Relaxed surfaces of Tb3Nd3CrTeSb (P-6)

Miller indices refer to the conventional cell with roughly a = 8.2 Å, c = 4.2 Å. A slab's termination, or an adsorbate's site, needn't be the most stable one. Unless it was free, the lattice is the bulk crystal's, which may come from another functional.

A (11-20) slab (4 Cr, 12 Nd, 4 Sb, 12 Tb and 4 Te atoms, net moment 1.5 μB), relaxed in PBEsol with the first 15 atoms held:
36
Lattice="4.2422 0 0 0 14.232 0 0 0 30.8284" pbc="T T F"
Cr 0 0 12.857
Sb 2.121 4.758 12.871
Te 2.121 9.477 12.871
Nd 0 7.092 13.684
Nd 0 2.887 14.519
Nd 0 11.373 14.562
Tb 2.121 14.218 14.808
Tb 2.121 5.432 16.02
Tb 2.121 8.815 16.044
Te 2.121 2.362 17.001
Cr 0 7.116 16.987
Sb 2.121 11.874 17.001
Nd 0 14.208 17.814
Nd 0 10.003 18.649
Nd 0 4.258 18.692
Tb 2.121 5.4 7.771
Tb 2.121 8.868 7.766
Te 2.121 2.372 8.786
Sb 2.121 11.829 8.844
Cr 0 7.096 8.948
Nd 0 14.165 9.472
Nd 0 4.256 10.435
Nd 0 9.997 10.396
Tb 2.121 7.101 10.676
Tb 2.121 1.687 11.897
Tb 2.121 12.56 11.9
Tb 2.121 7.096 18.912
Tb 2.121 1.701 20.201
Tb 2.121 12.555 20.191
Te 2.121 9.424 21.119
Cr 0 0.021 21.169
Sb 2.121 4.81 21.163
Nd 0 7.071 21.695
Nd 0 2.872 22.608
Nd 0 11.422 22.599
Tb 2.121 0.001 23.05

A (10-10) slab (2 Cr, 6 Nd, 2 Sb, 6 Tb and 2 Te atoms, net moment 0.1 μB), relaxed in PBEsol with the first 6 atoms held:
18
Lattice="4.2422 0 0 0 8.2602 0 0 0 28.3814" pbc="T T F"
Tb 2.121 7.278 12.33
Sb 2.121 4.128 13.005
Nd 0 1.689 13.505
Nd 0 5.777 14.876
Te 2.121 8.259 15.401
Tb 2.121 3.171 16.064
Nd 0 1.746 8.009
Te 2.121 4.146 8.38
Tb 2.121 7.254 8.923
Cr 0 8.219 10.58
Tb 2.121 1.896 10.676
Nd 0 4.922 10.695
Tb 2.121 6.032 17.743
Nd 0 0.825 17.752
Cr 0 4.12 17.851
Tb 2.121 3.104 19.506
Sb 2.121 8.259 19.982
Nd 0 6.003 20.452

A (21-30) slab (4 Cr, 12 Nd, 4 Sb, 12 Tb and 4 Te atoms, net moment 0.2 μB), relaxed in PBEsol with the first 12 atoms held:
36
Lattice="4.2422 0 0 0 21.806 0 0 0 27.0285" pbc="T T F"
Nd 0 1.616 11.491
Sb 2.121 15.621 11.693
Cr 0 20.278 12.594
Nd 0 5.672 13.176
Nd 0 9.986 13.151
Tb 2.121 18.447 13.238
Tb 2.121 12.899 13.386
Te 2.121 3.154 13.509
Tb 2.121 21.748 13.877
Nd 0 15.649 14.187
Sb 2.121 7.847 14.389
Cr 0 12.505 15.289
Nd 0 3.67 7.976
Tb 2.121 6.675 8.002
Nd 0 9.35 8.982
Sb 2.121 1.676 9.129
Cr 0 6.332 9.827
Tb 2.121 4.524 10.544
Nd 0 17.77 10.639
Nd 0 13.482 10.707
Tb 2.121 20.69 10.66
Te 2.121 11.042 10.807
Tb 2.121 7.79 11.152
Nd 0 2.154 15.836
Tb 2.121 10.682 15.886
Nd 0 19.701 15.985
Tb 2.121 5.064 16.083
Te 2.121 17.204 16.147
Tb 2.121 14.006 16.568
Nd 0 7.777 16.858
Sb 2.121 0.057 17.019
Cr 0 4.69 17.769
Nd 0 11.672 18.324
Tb 2.121 2.754 18.616
Te 2.121 9.265 18.806
Tb 2.121 6.135 19.266

A (12-30) slab (4 Cr, 12 Nd, 4 Sb, 12 Tb and 4 Te atoms, net moment 0.7 μB), relaxed in PBEsol with the first 12 atoms held:
36
Lattice="4.2422 0 0 0 21.8049 0 0 0 27.0447" pbc="T T F"
Nd 0 20.173 11.577
Te 2.121 6.185 11.733
Cr 0 1.526 12.63
Nd 0 11.786 13.151
Nd 0 16.182 13.207
Tb 2.121 3.349 13.302
Tb 2.121 8.933 13.419
Sb 2.121 18.652 13.548
Tb 2.121 0.039 13.893
Nd 0 6.142 14.273
Te 2.121 13.959 14.428
Cr 0 9.299 15.326
Nd 0 17.999 8.037
Tb 2.121 15.145 8.054
Nd 0 12.389 9.032
Te 2.121 20.16 9.143
Cr 0 15.435 9.893
Tb 2.121 17.275 10.595
Tb 2.121 1.129 10.725
Nd 0 3.973 10.677
Nd 0 8.429 10.737
Sb 2.121 10.762 10.805
Tb 2.121 13.998 11.188
Nd 0 19.615 15.837
Tb 2.121 11.108 15.921
Nd 0 2.227 16.007
Sb 2.121 4.619 16.146
Tb 2.121 16.768 16.12
Tb 2.121 7.769 16.622
Nd 0 14.033 16.93
Te 2.121 21.773 17.089
Cr 0 17.141 17.811
Nd 0 10.245 18.443
Tb 2.121 19.004 18.665
Sb 2.121 12.539 18.783
Tb 2.121 15.627 19.313
